Relaxed structures from a DFT study of Ru(EtCp)2 adsorbed on a free monolayer of MoS2, with one top S in 16 missing

They can include metastable forms and reference structures, such as a clean host or a free molecule. Learned potentials proposed many of the starting structures, and made any amorphous part.

A slab (C14H18Mo16RuS31), relaxed in r2SCAN+rVV10 with the first atom held:
80
Lattice="12.6927 0 0 -6.3464 10.9922 0 0 0 27" pbc="T T F"
S 1.587 0.916 5.052
S 6.328 9.174 5.002
S 4.75 0.93 5.109
S 7.914 0.933 5.112
S 11.072 0.912 5.06
S -0.018 3.678 5.083
S 3.166 3.674 5.096
S 6.33 3.67 5.109
S 9.494 3.671 5.099
S -1.605 6.427 5.085
S 1.571 6.428 5.085
S 4.764 6.42 5.056
S 7.895 6.419 5.055
S -3.194 9.194 5.055
S -0.016 9.186 5.1
S 3.164 9.197 5.06
Mo -0.017 1.816 6.611
Mo 3.153 1.836 6.648
Mo -1.608 4.591 6.642
Mo 1.574 4.591 6.641
Mo 4.75 4.603 6.65
Mo 7.91 4.604 6.65
Mo -0.016 7.348 6.642
Mo -3.219 7.357 6.614
Mo 3.184 7.358 6.614
Mo 6.329 7.396 6.569
Mo -4.824 10.063 6.565
Mo 4.793 10.062 6.576
Mo 6.33 1.844 6.671
Mo 9.509 1.835 6.655
Mo -1.617 10.09 6.653
Mo 1.583 10.091 6.654
S 1.526 0.859 8.155
S 4.729 0.922 8.219
S 7.928 0.923 8.22
S 11.139 0.856 8.172
S -0.016 3.655 8.18
S 3.153 3.679 8.204
S 6.33 3.692 8.217
S 9.506 3.683 8.208
S -1.622 6.438 8.18
S 1.59 6.437 8.181
S 4.785 6.499 8.165
S 7.871 6.503 8.165
S -3.283 9.171 8.167
S -0.016 9.171 8.206
S 3.245 9.171 8.171
H 6.732 9.48 9.682
H -3.215 7.047 10.507
H 0.316 1.687 10.747
H 4.78 7.887 10.651
C 6.42 9.417 10.714
H 2.282 0.081 10.829
H 7.436 5.355 11
H -1.172 8.251 11.006
H -2.364 9.551 11.008
C 5.384 8.575 11.223
H 1.76 2.424 11.451
C -3.694 6.895 11.462
C 1.006 1.646 11.593
C -1.603 9.053 11.611
C 1.65 0.263 11.703
C 7.917 5.999 11.722
H -0.808 9.77 11.82
C -5.719 10.171 11.801
Ru 7.273 8.035 12.172
H 0.435 1.883 12.493
H 2.309 0.23 12.576
C 5.287 8.803 12.629
C -3.339 7.555 12.682
C -2.201 8.504 12.899
C 6.263 9.784 12.982
C 7.592 6.098 13.109
H 4.599 8.318 13.304
H -1.419 7.983 13.465
H -2.538 9.325 13.539
H 6.818 5.547 13.621
C 8.472 7.058 13.697
H 6.44 10.175 13.974
H -4.209 7.356 14.735

A slab (C14H18Mo16RuS31), relaxed in r2SCAN+rVV10 with the first atom held:
80
Lattice="12.6927 0 0 -6.3464 10.9922 0 0 0 27" pbc="T T F"
S 1.587 0.916 5.052
S -3.194 9.194 5.05
S 6.327 9.173 5.001
S 4.749 0.929 5.108
S 7.913 0.927 5.111
S 11.073 0.911 5.058
S -0.014 3.673 5.084
S 3.166 3.673 5.097
S 6.33 3.669 5.107
S 9.494 3.668 5.096
S -1.6 6.423 5.079
S 1.573 6.426 5.087
S 4.764 6.419 5.056
S 7.893 6.416 5.052
S -0.016 9.184 5.102
S 3.161 9.194 5.061
Mo -0.016 1.811 6.612
Mo 3.152 1.834 6.649
Mo -1.607 4.588 6.638
Mo 1.576 4.59 6.643
Mo 4.752 4.601 6.65
Mo 7.91 4.601 6.649
Mo -0.017 7.345 6.642
Mo -3.217 7.353 6.603
Mo 3.184 7.356 6.617
Mo 6.331 7.396 6.569
Mo -4.823 10.062 6.564
Mo 4.791 10.059 6.574
Mo 6.331 1.843 6.669
Mo 9.509 1.832 6.652
Mo -1.618 10.087 6.652
Mo 1.582 10.088 6.657
S 1.531 0.853 8.163
S 4.73 0.922 8.216
S 7.928 0.922 8.22
S 11.136 0.854 8.168
S -0.017 3.651 8.181
S 3.155 3.678 8.205
S 6.331 3.689 8.216
S 9.507 3.679 8.204
S -1.626 6.434 8.173
S 1.59 6.435 8.185
S 4.789 6.5 8.164
S 7.879 6.5 8.163
S -3.288 9.162 8.156
S -0.021 9.166 8.21
S 3.246 9.168 8.174
H 6.619 9.66 9.791
H -2.321 10.147 10.514
H -3.087 7.451 10.622
H 6.542 7.167 10.786
C 6.455 9.91 10.83
H 0.237 1.159 10.864
H 4.039 7.636 10.868
H -0.632 7.56 11.139
H -1.237 5.908 11.311
C 0.088 0.232 11.395
H 4.439 6.025 11.477
C -2.598 10.051 11.552
C -1.302 6.92 11.718
C 4.56 7.095 11.661
C -2.739 7.443 11.66
C 6.04 7.485 11.705
C 6.215 8.959 11.872
H -3.404 6.767 12.206
C -2.86 8.818 12.232
H 3.739 1.183 12.261
Ru -4.65 10.072 12.323
C 3.606 0.134 12.479
H 6.532 6.958 12.528
H 4.068 7.339 12.604
H -0.936 6.901 12.747
C 12.522 0.1 12.792
C 6.043 9.701 13.086
H -0.246 0.91 13.502
C -3.151 9.147 13.595
C -3.082 10.566 13.748
H 5.846 9.274 14.058
H -3.388 8.434 14.372
H 3.09 0.125 14.659

A slab (C14H18Mo16RuS31), relaxed in r2SCAN+rVV10 with the first atom held:
80
Lattice="12.6927 0 0 -6.3464 10.9922 0 0 0 27" pbc="T T F"
S 1.587 0.916 5.052
S 11.075 0.921 5.047
S 3.164 9.2 5.047
S 6.332 9.181 5
S 4.747 0.938 5.104
S 7.912 0.939 5.099
S -0.012 3.679 5.075
S 3.171 3.675 5.093
S 6.333 3.679 5.103
S 9.495 3.68 5.09
S -1.602 6.434 5.075
S 1.575 6.432 5.075
S 4.77 6.424 5.052
S 7.897 6.426 5.051
S -3.196 9.202 5.054
S -0.016 9.191 5.09
Mo -0.015 1.818 6.608
Mo 3.15 1.839 6.648
Mo 9.509 1.841 6.642
Mo -1.604 4.598 6.63
Mo 1.579 4.597 6.632
Mo 4.753 4.609 6.647
Mo 7.912 4.611 6.646
Mo -3.214 7.362 6.607
Mo -0.013 7.352 6.633
Mo 3.187 7.361 6.605
Mo 6.335 7.403 6.568
Mo -4.824 10.069 6.572
Mo -1.613 10.096 6.645
Mo 1.583 10.097 6.641
Mo 4.79 10.071 6.563
Mo 6.331 1.851 6.662
S 1.521 0.861 8.17
S 4.733 0.929 8.212
S 7.929 0.928 8.208
S 11.131 0.864 8.158
S -0.011 3.664 8.167
S 3.154 3.686 8.2
S 6.333 3.696 8.212
S 9.512 3.687 8.194
S -1.619 6.442 8.173
S 1.594 6.443 8.173
S 4.788 6.509 8.161
S 7.88 6.51 8.165
S -3.27 9.174 8.16
S -0.012 9.175 8.198
S 3.243 9.175 8.155
H 5.862 9.802 9.801
H -1.226 2.528 10.492
H 3.853 7.424 10.814
C 6.14 9.738 10.843
H -4.319 9.935 10.786
H 1.438 2.629 10.904
H 9.098 2.794 11.03
H 3.368 9.882 10.971
H 9.351 1.05 11.085
C -0.726 2.386 11.438
C -5.222 9.798 11.36
H 2.311 7.724 11.625
C 9.013 1.91 11.667
C 0.684 2.441 11.655
C 3.392 7.858 11.706
C 3.755 9.338 11.838
H 7.956 1.77 11.898
C 5.23 9.553 11.935
Ru -0.038 0.449 12.21
H 3.744 7.29 12.569
C 11.317 2.125 12.685
H 3.264 9.764 12.718
C -5.298 9.645 12.778
C 9.841 2.065 12.935
C 0.919 2.217 13.045
C 6.018 9.492 13.129
H 1.882 2.196 13.532
H 9.537 2.983 13.454
H -4.462 9.645 13.46
H 9.63 1.244 13.627
C -0.348 2.018 13.676
H 5.629 9.355 14.127
H -0.509 1.827 14.727
